Relaxed structures: InAs0.6875P0.3125/GaAs0.25Sb0.75 on AlP0.0625Sb0.9375(110)

Each layer is strained to the substrate's lattice, and an alloy is one quasirandom cell.

Bulk InAs0.6875P0.3125, strained in its (110) plane (11 As, 16 In and 5 P atoms), relaxed in r2SCAN+rVV10:
32
Lattice="8.6564 0 0 0 12.242 0 0 0 8.4256" pbc="T T T"
As 2.167 4.603 1.036
As 6.49 4.603 1.036
In 4.329 6.16 1.004
As 2.162 10.727 1.04
P 6.494 10.72 1.037
In 8.612 12.217 1.007
In 0 6.13 1.051
In 4.373 12.191 1.05
As 4.335 1.505 3.17
As 8.65 1.503 3.168
In 2.169 3.035 3.159
In 6.488 3.044 3.165
As 4.337 7.7 3.165
As 8.648 7.703 3.166
In 2.16 9.218 3.203
In 6.496 9.254 3.162
As 2.167 4.603 5.282
As 6.49 4.605 5.282
In 8.651 6.121 5.269
In 4.335 6.151 5.314
P 2.163 10.725 5.284
P 6.493 10.724 5.281
In 4.329 12.153 5.271
In 8.654 12.18 5.311
In 2.208 9.172 7.333
As 4.334 1.511 7.363
P 8.649 1.499 7.363
In 2.117 2.986 7.372
In 6.537 2.995 7.365
P 4.337 7.702 7.365
As 8.649 7.707 7.367
In 6.451 9.208 7.369

Bulk GaAs0.25Sb0.75, strained in its (110) plane (4 As, 16 Ga and 12 Sb atoms), relaxed in r2SCAN+rVV10:
32
Lattice="8.6564 0 0 0 12.242 0 0 0 8.3968" pbc="T T T"
Ga 0.112 6.049 1.048
As 2.146 4.573 1.073
Sb 6.508 4.572 1.068
Ga 4.214 6.033 1.069
As 2.146 10.752 1.068
Sb 6.505 10.754 1.064
Ga 0.1 12.237 1.136
Ga 4.224 12.152 1.051
As 0.061 1.51 3.13
Sb 4.29 1.516 3.129
Ga 6.6 2.917 3.144
Ga 2.081 3.041 3.064
Sb 0.044 7.689 3.127
Sb 4.277 7.692 3.133
Ga 6.489 9.145 3.128
Ga 2.158 9.327 3.152
Ga 0.113 0.018 5.16
Sb 2.148 4.586 5.234
Sb 6.512 4.57 5.232
Ga 0.015 6.135 5.244
Ga 4.316 6.111 5.232
Sb 6.505 10.745 5.23
As 2.145 10.756 5.232
Ga 4.211 12.176 5.239
Ga 2.145 9.345 7.349
Sb 0.051 1.527 7.363
Sb 4.273 1.517 7.36
Ga 6.492 2.995 7.353
Ga 2.16 3.133 7.443
Sb 0.047 7.688 7.364
Sb 4.283 7.687 7.365
Ga 6.508 9.167 7.364

A superlattice of the two layers (30 As, 32 Ga, 32 In, 10 P and 24 Sb atoms), relaxed in r2SCAN:
128
Lattice="8.6564 0 0 0 12.242 0 0 0 33.6448" pbc="T T T"
As 2.168 4.507 1.046
As 6.489 4.505 1.019
As 2.168 10.625 0.976
In 0.006 6.041 1.091
In 4.324 6.057 1.097
P 6.492 10.619 1.062
In 4.375 12.101 1.084
In 8.614 12.097 1.075
As 4.338 1.391 3.214
As 8.649 1.389 3.224
In 2.168 2.911 3.16
In 6.49 2.932 3.156
As 4.338 7.593 3.241
As 8.648 7.593 3.212
In 2.162 9.106 3.167
In 6.496 9.139 3.184
As 2.168 4.484 5.29
As 6.491 4.49 5.284
In -0.001 6.007 5.312
P 2.163 10.606 5.275
P 6.495 10.612 5.302
In 4.328 12.039 5.312
In 4.332 6.033 5.375
In 0.001 12.066 5.362
In 2.208 9.065 7.346
As 4.332 1.399 7.4
P 8.652 1.385 7.412
In 2.117 2.877 7.39
In 6.539 2.882 7.374
P 4.336 7.589 7.418
As 8.653 7.593 7.406
In 6.452 9.091 7.385
As 2.167 4.483 9.49
As 6.492 4.489 9.474
In 0.003 6.016 9.517
In 4.327 6.044 9.481
As 2.163 10.61 9.496
P 6.495 10.613 9.469
In 4.372 12.079 9.514
In 8.615 12.106 9.487
As 4.343 1.385 11.64
In 2.169 2.9 11.606
In 6.489 2.939 11.608
As 4.345 7.589 11.638
As 8.641 7.591 11.632
In 6.498 9.155 11.586
As 8.643 1.379 11.664
In 2.16 9.097 11.666
As 2.167 4.492 13.708
As 6.486 4.482 13.736
In 0 6.003 13.732
P 6.493 10.595 13.716
In 4.326 12.038 13.75
In 4.323 6.038 13.786
P 2.167 10.603 13.758
In 0.007 12.057 13.822
As 4.291 1.407 15.845
In 6.542 2.845 15.812
In 2.12 2.965 15.849
In 6.449 9.022 15.763
P 0.044 1.4 15.883
As 0.034 7.571 15.852
P 4.285 7.559 15.87
In 2.197 9.138 15.873
Ga 0.104 6.148 17.85
Ga 4.22 6.156 17.808
Ga 4.226 0.012 17.857
Ga 0.096 0.124 17.895
As 2.144 4.681 17.91
Sb 6.507 4.683 17.931
Sb 6.507 10.861 17.891
As 2.143 10.863 17.962
As 0.062 1.625 19.918
Sb 4.289 1.631 19.935
Ga 2.082 3.167 19.903
Sb 0.048 7.802 19.932
Sb 4.273 7.806 19.905
Ga 6.598 3.03 19.993
Ga 6.492 9.258 19.959
Ga 2.155 9.451 20.019
Ga 4.213 0.046 22.049
Ga 0.11 0.129 21.954
Ga 4.316 6.226 22.014
Sb 2.147 4.702 22.07
Sb 6.51 4.683 22.074
Ga 0.011 6.249 22.055
As 2.145 10.872 22.08
Sb 6.504 10.853 22.065
Sb 0.047 1.638 24.161
Sb 4.275 1.627 24.176
Ga 6.489 3.109 24.193
Sb 0.043 7.801 24.18
Sb 4.282 7.797 24.16
Ga 6.505 9.282 24.207
Ga 2.145 9.454 24.178
Ga 2.16 3.24 24.27
Ga 4.224 0.022 26.266
Ga 0.098 0.105 26.329
As 2.145 4.688 26.291
Sb 6.507 4.686 26.303
Ga 4.213 6.146 26.266
Ga 0.111 6.162 26.261
As 2.146 10.865 26.28
Sb 6.503 10.858 26.318
As 0.065 1.628 28.315
Sb 4.284 1.635 28.338
Ga 2.078 3.169 28.292
Sb 0.052 7.798 28.343
Sb 4.27 7.799 28.336
Ga 6.6 3.024 28.375
Ga 6.49 9.244 28.395
Ga 2.158 9.445 28.357
Ga 0.104 0.134 30.329
Ga 4.219 0.042 30.436
Ga 4.324 6.213 30.433
As 2.143 10.873 30.428
Sb 2.143 4.693 30.482
Sb 6.513 4.686 30.459
Ga 0.003 6.25 30.464
Sb 6.508 10.868 30.49
Sb 0.009 1.622 32.524
Sb 4.326 7.823 32.532
Ga 2.154 9.379 32.481
Sb 4.32 1.621 32.553
Ga 2.163 3.154 32.646
Ga 6.493 3.151 32.608
Sb 0.001 7.827 32.561
Ga 6.499 9.359 32.69
